Relaxed surfaces of ZnBe3Se4 (R3m)

Miller indices refer to the conventional cell with roughly a = 3.7 Å, c = 36.8 Å. A slab's termination, or an adsorbate's site, needn't be the most stable one. Unless it was free, the lattice is the bulk crystal's, which may come from another functional.

A (11-20) slab (27 Be, 36 Se and 9 Zn atoms), relaxed in r2SCAN with the first 24 atoms held:
72
Lattice="6.4757 0 0 2.1586 12.267 0 0 0 28.8949" pbc="T T F"
Se 3.238 2.429 12.578
Be 5.396 3.145 12.578
Se 5.396 5.378 12.578
Be 1.079 6.101 12.578
Se 7.555 8.332 12.578
Be 3.238 9.05 12.578
Se 3.238 11.27 12.578
Zn 5.396 12.265 12.578
Se 6.476 2.429 14.447
Be 2.159 3.145 14.447
Se 2.159 5.378 14.447
Be 4.317 6.101 14.447
Se 4.317 8.332 14.447
Be 6.476 9.05 14.447
Se 6.476 11.27 14.447
Zn 2.159 12.265 14.447
Se 3.238 2.429 16.317
Be 5.396 3.145 16.317
Se 5.396 5.378 16.317
Be 1.079 6.101 16.317
Se 7.555 8.332 16.317
Be 3.238 9.05 16.317
Se 3.238 11.27 16.317
Zn 5.396 12.265 16.317
Se 6.366 11.229 6.49
Se 6.427 2.506 6.948
Se 2.12 5.404 7.013
Se 4.278 8.324 6.964
Zn 6.133 0.152 7.169
Be 6.189 9.257 7.397
Be 1.874 3.33 7.521
Be 4.029 6.273 7.543
Zn 5.448 12.164 8.546
Se 3.226 11.277 8.694
Be 5.407 3.114 8.84
Be 3.234 9.054 8.798
Se 3.262 2.353 8.879
Se 5.408 5.353 8.938
Be 7.55 6.11 8.855
Se 7.544 8.358 8.876
Se 6.44 11.308 10.609
Se 6.477 2.401 10.73
Be 2.151 3.116 10.74
Se 2.153 5.37 10.736
Se 4.301 8.354 10.72
Be 6.464 9.083 10.737
Zn 2.185 12.222 10.656
Be 4.304 6.113 10.764
Be 4.304 6.113 18.131
Se 6.477 2.401 18.165
Be 2.151 3.116 18.155
Se 2.153 5.37 18.159
Se 4.301 8.354 18.175
Be 6.464 9.083 18.158
Zn 2.185 12.222 18.239
Se 6.44 11.308 18.286
Se 3.262 2.353 20.016
Se 5.408 5.353 19.956
Be 7.55 6.11 20.04
Se 7.544 8.358 20.019
Be 5.407 3.114 20.055
Be 3.234 9.054 20.097
Se 3.226 11.277 20.201
Zn 5.448 12.164 20.349
Be 1.874 3.33 21.374
Be 4.029 6.273 21.352
Be 6.189 9.257 21.498
Zn 6.133 0.152 21.726
Se 6.427 2.506 21.946
Se 2.12 5.404 21.882
Se 4.278 8.324 21.931
Se 6.366 11.229 22.405
